Relaxed surfaces of NiPdSi2 (Pmc21)

Miller indices refer to the conventional cell with roughly a = 3.4 Å, b = 5.9 Å, c = 5.4 Å. A slab's termination, or an adsorbate's site, needn't be the most stable one. Unless it was free, the lattice is the bulk crystal's, which may come from another functional.

A (110) slab with OH added as an adsorbate (HNi6OPd6Si12), relaxed in r2SCAN with the first 14 atoms held:
26
Lattice="5.3755 0 0 0 6.7819 0 0 0 22.1588" pbc="T T F"
Si 4.423 3.035 6.115
Si 3.569 6.665 6.154
Pd 2.665 4.492 6.824
Ni 5.32 1.13 6.965
Pd 5.304 5.215 7.103
Ni 2.755 1.767 7.165
Si 0.955 3.057 7.719
Si 1.68 6.657 7.854
Si 4.344 1.612 8.908
Si 3.612 5.215 8.937
Pd 2.618 3.066 9.703
Ni 5.359 6.5 9.701
Ni 2.671 0.282 9.958
Pd 5.306 3.716 9.956
Si 0.931 1.575 10.697
Si 1.658 5.166 10.748
Si 4.364 0.129 11.847
Si 3.632 3.718 11.935
Ni 0.063 5.015 12.48
Pd 2.593 1.563 12.612
Ni 2.632 5.64 12.692
Pd 5.351 2.273 12.774
Si 1.725 3.742 13.511
Si 0.918 0.076 13.595
O 0.536 0.17 15.191
H 5.193 6.4 15.511

A (110) slab with OH added as an adsorbate (HNi6OPd6Si12), relaxed in HSE06+D4 with the first 14 atoms held:
26
Lattice="5.3755 0 0 0 6.7819 0 0 0 22.1588" pbc="T T F"
Si 4.423 3.035 6.115
Si 3.569 6.665 6.154
Pd 2.665 4.492 6.824
Ni 5.32 1.13 6.965
Pd 5.304 5.215 7.103
Ni 2.755 1.767 7.165
Si 0.955 3.057 7.719
Si 1.68 6.657 7.854
Si 4.344 1.612 8.908
Si 3.612 5.215 8.937
Pd 2.618 3.066 9.703
Ni 5.359 6.5 9.701
Ni 2.671 0.282 9.958
Pd 5.306 3.716 9.956
Si 0.929 1.571 10.627
Si 1.654 5.183 10.686
Si 4.339 0.153 11.758
Si 3.655 3.767 11.852
Ni 0.057 5.066 12.436
Pd 2.588 1.608 12.525
Ni 2.63 5.672 12.629
Pd 5.336 2.301 12.69
Si 1.721 3.754 13.326
Si 0.911 0.137 13.478
O 0.534 0.229 15.072
H 5.265 6.384 15.407
